Relaxed structures: Fm-3m TiC(100) on Fd-3m LaMg2(100)

4 cells of TiC(100) on 1 of LaMg2(100), with [01-1] along [011]; the film is strained by +1.2% and +1.2% in the plane and −0.4% along its normal. The learned potential PET-MAD placed the film on the substrate, for up to three pairs of terminations. DFT then relaxed up to 6 Å on each side of the interface, with the rest of the substrate held and the rest of the film rigid, and the same atoms of each slab alone.

The interface (24 C, 6 La, 12 Mg and 24 Ti atoms), relaxed in r2SCAN+rVV10:
66
Lattice="6.1934 0 0 0 6.1934 0 0 0 38.4" pbc="T T F"
La 3.102 3.091 7.079
Mg 1.529 6.189 7.847
Mg 4.658 6.191 7.843
La 0 3.091 8.894
Mg 3.101 1.547 10.043
Mg 3.099 4.644 10.041
La 6.191 0.003 11.122
Mg 1.548 3.097 12.192
Mg 4.645 3.097 12.192
La 3.097 0 13.287
Mg 6.19 1.562 14.412
Mg 6.19 4.646 14.411
La 3.092 3.108 15.382
Mg 1.541 0.012 16.522
Mg 4.638 0.012 16.526
La 6.179 3.107 17.955
Mg 3.083 1.619 18.514
Mg 3.083 4.604 18.515
C 6.175 1.595 20.527
C 6.175 4.635 20.529
Ti 1.513 0.019 20.688
Ti 4.645 0.019 20.688
C 3.079 1.56 20.658
C 3.079 4.67 20.658
Ti 1.535 3.116 20.777
Ti 4.623 3.116 20.777
C 1.519 0.019 22.758
C 4.638 0.019 22.758
Ti 3.078 1.553 22.815
Ti 6.175 1.561 22.819
C 1.529 3.116 22.789
C 4.628 3.116 22.789
Ti 3.078 4.678 22.815
Ti 6.175 4.67 22.819
Ti 1.531 0.019 24.942
Ti 4.625 0.019 24.942
C 3.078 1.566 24.934
C 6.175 1.567 24.927
Ti 1.531 3.116 24.948
Ti 4.626 3.116 24.948
C 3.078 4.667 24.934
C 6.175 4.665 24.927
C 1.53 0.018 27.093
C 4.627 0.018 27.093
Ti 3.078 1.569 27.086
Ti 6.174 1.569 27.086
C 1.53 3.115 27.093
C 4.627 3.115 27.093
Ti 3.078 4.666 27.086
Ti 6.174 4.666 27.086
Ti 1.53 0.021 29.221
Ti 4.626 0.021 29.221
C 3.077 1.566 29.235
C 6.174 1.566 29.235
Ti 1.53 3.117 29.221
Ti 4.626 3.117 29.221
C 3.077 4.663 29.235
C 6.174 4.663 29.235
Ti 3.078 1.568 31.298
Ti 6.174 1.568 31.298
Ti 3.078 4.664 31.298
Ti 6.174 4.664 31.298
C 1.53 0.018 31.393
C 4.627 0.018 31.393
C 1.53 3.115 31.393
C 4.627 3.115 31.393

The strained slab of Fm-3m TiC(100) alone (24 C and 24 Ti atoms), relaxed in r2SCAN+rVV10:
48
Lattice="6.1934 0 0 0 6.1934 0 0 0 24" pbc="T T F"
C 3.074 1.568 6.609
C 6.171 1.568 6.609
C 3.074 4.665 6.609
C 6.171 4.665 6.609
Ti 1.526 0.02 6.706
Ti 4.622 0.02 6.706
Ti 1.526 3.117 6.706
Ti 4.622 3.117 6.706
C 1.526 0.02 8.766
C 4.622 0.02 8.766
Ti 3.074 1.569 8.792
Ti 6.171 1.569 8.792
C 1.526 3.116 8.766
C 4.622 3.116 8.766
Ti 3.074 4.665 8.792
Ti 6.171 4.665 8.792
Ti 1.526 0.02 10.929
Ti 4.623 0.02 10.929
C 3.074 1.568 10.914
C 6.171 1.568 10.914
Ti 1.526 3.117 10.929
Ti 4.623 3.117 10.929
C 3.074 4.665 10.914
C 6.171 4.665 10.914
C 1.527 0.018 13.08
C 4.623 0.018 13.08
Ti 3.074 1.57 13.073
Ti 6.171 1.57 13.073
C 1.527 3.115 13.08
C 4.623 3.115 13.08
Ti 3.074 4.666 13.073
Ti 6.171 4.666 13.073
Ti 1.526 0.021 15.208
Ti 4.623 0.021 15.208
C 3.073 1.566 15.222
C 6.17 1.566 15.222
Ti 1.526 3.118 15.208
Ti 4.623 3.118 15.208
C 3.073 4.663 15.222
C 6.17 4.663 15.222
Ti 3.074 1.568 17.284
Ti 6.171 1.568 17.284
Ti 3.074 4.665 17.284
Ti 6.171 4.665 17.284
C 1.526 0.019 17.38
C 4.623 0.019 17.38
C 1.526 3.115 17.38
C 4.623 3.115 17.38

The interface (24 C, 6 La, 12 Mg and 24 Ti atoms), relaxed in r2SCAN+rVV10:
66
Lattice="6.1934 0 0 0 6.1934 0 0 0 38.4" pbc="T T F"
Mg 1.531 0.002 7.247
Mg 4.656 6.193 7.248
La 6.184 3.093 8.29
Mg 3.096 1.57 9.299
Mg 3.092 4.625 9.297
La 6.188 0.003 10.267
Mg 1.549 3.096 11.471
Mg 4.645 3.099 11.467
La 3.097 0 12.53
Mg 0 1.548 13.625
Mg 0 4.645 13.625
La 3.101 3.09 14.923
Mg 1.653 6.181 15.627
Mg 4.551 6.18 15.633
La 0.015 3.063 16.92
La 0.015 0.273 18.236
Mg 3.113 1.545 18.16
Mg 3.112 4.541 18.212
C 0.022 4.46 20.329
C 3.119 1.326 20.415
C 0.022 1.347 20.452
Ti 1.562 2.885 20.515
Ti 4.675 2.886 20.515
C 3.119 4.43 20.457
Ti 1.606 5.959 20.642
Ti 4.632 5.958 20.643
C 1.566 2.881 22.591
C 4.672 2.881 22.591
C 1.577 5.969 22.633
C 4.662 5.969 22.634
Ti 0.022 1.344 22.653
Ti 3.119 1.349 22.661
Ti 0.022 4.416 22.668
Ti 3.119 4.409 22.665
C 0.022 1.332 24.773
C 3.119 1.333 24.765
Ti 1.572 2.875 24.785
Ti 4.667 2.874 24.785
C 0.023 4.425 24.762
C 3.119 4.423 24.775
Ti 1.57 5.975 24.791
Ti 4.669 5.975 24.791
Ti 0.022 1.331 26.926
Ti 3.119 1.331 26.926
C 1.571 2.876 26.933
C 4.668 2.876 26.933
Ti 0.022 4.427 26.926
Ti 3.119 4.427 26.926
C 1.571 5.972 26.933
C 4.668 5.972 26.933
C 0.021 1.327 29.075
C 3.118 1.327 29.075
Ti 1.571 2.878 29.061
Ti 4.668 2.878 29.061
C 0.021 4.424 29.075
C 3.118 4.424 29.075
Ti 1.571 5.975 29.061
Ti 4.668 5.975 29.061
Ti 0.022 1.329 31.137
Ti 3.119 1.329 31.137
Ti 0.022 4.426 31.137
Ti 3.119 4.426 31.137
C 1.571 2.876 31.233
C 4.668 2.876 31.233
C 1.571 5.973 31.233
C 4.668 5.973 31.233

The interface (24 C, 6 La, 12 Mg and 24 Ti atoms), relaxed in r2SCAN+rVV10:
66
Lattice="6.1934 0 0 0 6.1934 0 0 0 38.4" pbc="T T F"
Mg 4.965 6.186 6.564
La 0.02 3.088 7.577
Mg 3.111 1.541 8.486
Mg 3.111 4.647 8.486
La 6.163 0.003 9.548
Mg 1.559 3.096 10.681
Mg 4.645 3.097 10.688
La 3.091 6.192 11.802
Mg 0 1.548 12.835
Mg 0 4.645 12.835
La 3.099 3.099 13.892
Mg 1.519 0.001 15.038
Mg 4.653 0.001 15.027
La 6.145 3.098 16.041
Mg 3.075 1.537 17.119
Mg 3.075 4.659 17.12
La 0.116 0 18.569
Mg 4.587 3.097 19.07
C 1.089 0.001 21.006
C 4.231 0.001 21.083
C 1.088 3.098 21.122
Ti 2.645 1.547 21.2
C 4.185 3.098 21.16
Ti 2.645 4.649 21.2
Ti 5.741 1.559 21.306
Ti 5.741 4.637 21.306
Ti 1.107 0.002 23.34
Ti 4.184 0.002 23.326
C 2.641 1.543 23.266
C 5.743 1.55 23.307
Ti 1.108 3.098 23.337
Ti 4.178 3.098 23.336
C 5.743 4.646 23.307
C 2.641 4.653 23.266
C 1.098 0.002 25.438
C 4.192 0.002 25.441
C 1.098 3.099 25.441
C 4.19 3.099 25.447
Ti 2.646 1.549 25.459
Ti 5.739 1.549 25.464
Ti 2.646 4.647 25.459
Ti 5.739 4.647 25.464
Ti 1.095 0.003 27.6
Ti 4.192 0.003 27.6
C 2.645 1.548 27.607
C 5.742 1.548 27.607
Ti 1.095 3.1 27.6
Ti 4.192 3.1 27.6
C 2.645 4.645 27.607
C 5.742 4.645 27.607
C 1.095 0 29.749
C 4.191 0 29.749
Ti 2.644 1.551 29.735
Ti 5.741 1.551 29.735
C 1.095 3.097 29.749
C 4.191 3.097 29.749
Ti 2.644 4.648 29.735
Ti 5.741 4.648 29.735
Ti 1.095 0.002 31.811
Ti 4.192 0.002 31.811
Ti 1.095 3.098 31.811
Ti 4.192 3.098 31.811
C 2.644 1.549 31.907
C 5.741 1.549 31.907
C 2.644 4.646 31.907
C 5.741 4.646 31.907
